Relaxed crystal structures

BaTiS3 (P21), relaxed in r2SCAN:
{"group": "P2_1", "cell": {"a": 6.818, "b": 5.836, "c": 6.793, "beta": 120.08}, "sites": [["Ba", "2a", 0.329, 0.75, 0.6615], ["Ti", "2a", 0.0378, 0.0161, -0.0029], ["S", "2a", 0.1664, 0.2475, 0.3256], ["S", "2a", 0.6764, 0.2372, 0.8351], ["S", "2a", 0.1743, 0.2554, 0.833]]}

KBaTa2S6 (P-3m1), relaxed in r2SCAN:
{"group": "P-3m1", "cell": {"a": 6.931, "c": 11.707}, "sites": [["Ba", "2d", "1/3", "2/3", 0.1286], ["K", "2d", "1/3", "2/3", 0.6218], ["Ta", "1a", 0, 0, 0], ["Ta", "2c", 0, 0, 0.2607], ["Ta", "1b", 0, 0, 0.5], ["S", "6i", 0.8353, 0.1647, 0.1238], ["S", "6i", 0.166, 0.834, 0.3739]]}

KBaTa2S6 (P-3), relaxed in r2SCAN:
{"group": "P-3", "cell": {"a": 6.945, "c": 11.705}, "sites": [["K", "2d", "1/3", "2/3", 0.1226], ["Ba", "2d", "1/3", "2/3", 0.6283], ["Ta", "1a", 0, 0, 0], ["Ta", "1b", 0, 0, 0.5], ["Ta", "2c", 0, 0, 0.2387], ["S", "6g", 0.1404, 0.3277, 0.3762], ["S", "6g", 0.1475, 0.3311, 0.8739]]}

RbBaNb2S6 (P-3m1), relaxed in r2SCAN:
{"group": "P-3m1", "cell": {"a": 6.977, "c": 11.756}, "sites": [["Ba", "2d", "1/3", "2/3", 0.1206], ["Rb", "2d", "1/3", "2/3", 0.6258], ["Nb", "1a", 0, 0, 0], ["Nb", "2c", 0, 0, 0.2634], ["Nb", "1b", 0, 0, 0.5], ["S", "6i", 0.8357, 0.1643, 0.1234], ["S", "6i", 0.1659, 0.8341, 0.3734]]}

CsBaTa2S6 (C2), relaxed in r2SCAN:
{"group": "C2", "cell": {"a": 12.255, "b": 7.085, "c": 11.768, "beta": 88.42}, "sites": [["Ba", "4c", 0.3325, 0.003, 0.1256], ["Cs", "4c", 0.3321, -0.0077, 0.6227], ["Ta", "2a", 0, 0.0259, 0], ["Ta", "4c", 0.0021, 0.9792, 0.2611], ["Ta", "2b", 0, -0.0002, 0.5], ["S", "4c", 0.8416, -0.007, 0.1282], ["S", "4c", 0.0817, 0.248, 0.1223], ["S", "4c", 0.0848, 0.7625, 0.1175], ["S", "4c", 0.1639, -0.0071, 0.3696], ["S", "4c", 0.921, 0.2335, 0.3722], ["S", "4c", 0.9202, 0.7466, 0.3767]]}
